Relaxed point defects in SiTi4Ni15 (P4/m)

Each is one defect in a periodic cell, named by the atoms that it adds and removes. Nearby atoms may have rearranged, and its site needn't be the most stable one. Unless it was free, the lattice is the bulk crystal's, which may come from another functional.

One interstitial C atom (CNi60Si4Ti16), relaxed in r2SCAN with the lattice free:
81
Lattice="7.9551 0 7.1336 0 7.9551 7.1336 -7.9551 0 7.1336" pbc="T T T"
Ni 2.354 0.784 3.565
Ni -0.799 2.339 3.561
Ni -1.557 0.768 5.343
Ni 0.77 1.555 5.347
Ni 3.158 2.377 5.344
Ni -2.379 3.156 5.346
Ni 0 3.975 5.345
Ni -5.601 0.784 7.125
Ni 2.341 0.797 7.129
Ti -3.178 1.518 7.085
Ti 4.743 1.582 7.135
Ni -0.786 2.352 7.125
Ti 1.584 3.21 7.135
Ti -1.52 4.775 7.085
Ni 0.799 5.612 7.129
Si 0 7.953 7.136
Ni 3.965 0 8.912
Ni -1.552 0.762 8.912
Ni 6.383 0.772 8.912
Ni -7.191 1.55 8.912
Ni 0.774 1.57 8.912
Ni -4.827 2.321 8.912
Ni 3.157 2.385 8.912
Ni -2.323 3.126 8.912
Ni 5.568 3.155 8.912
C -3.977 3.975 8.912
Ni 0.002 3.988 8.912
Ni 2.387 4.796 8.912
Ni -3.128 5.629 8.912
Ni -0.764 6.4 8.912
Ni 1.572 7.179 8.912
Ni 2.341 0.797 10.694
Ti -3.178 1.518 10.739
Ti 4.743 1.582 10.689
Ni -0.786 2.352 10.699
Ti -6.435 3.176 10.739
Ti 1.584 3.21 10.689
Ni 3.978 3.975 10.699
Ti 6.371 4.741 10.689
Ti -1.52 4.775 10.739
Ni 0.799 5.612 10.694
Ti -4.777 6.433 10.739
Ti 3.212 6.369 10.689
Ni -2.354 7.167 10.699
Si 0 7.953 10.688
Ni -3.977 3.975 10.764
Ni -1.557 0.768 12.481
Ni 0.77 1.555 12.476
Ni 3.158 2.377 12.479
Ni -2.379 3.156 12.478
Ni 0 3.975 12.479
Ni -5.575 4.795 12.478
Ni 2.38 4.795 12.479
Ni -3.158 5.573 12.478
Ni 4.797 5.573 12.479
Ni -0.77 6.395 12.481
Ni 7.185 6.395 12.476
Ni -6.397 7.183 12.481
Ni 1.558 7.183 12.476
Ni -3.977 7.953 12.479
Ni 3.978 7.953 12.479
Ti 1.52 3.176 14.219
Ni 3.978 3.975 14.193
Ti 3.179 6.433 14.219
Ni -0.799 2.339 14.263
Ni -3.977 3.975 14.259
Ti -1.584 4.741 14.269
Ni 0.786 5.599 14.259
Ti -4.743 6.369 14.269
Ni -2.341 7.154 14.263
Ni 5.601 7.167 14.259
Si 0 7.953 14.27
Ni -0.002 3.963 16.045
Ni 2.324 4.825 16.045
Ni -3.157 5.566 16.045
Ni -0.774 6.381 16.045
Ni 1.553 7.189 16.045
Ni -3.965 7.951 16.045
Ni 0.786 5.599 17.832
Ni -2.341 7.154 17.828
Si 0 7.953 17.821
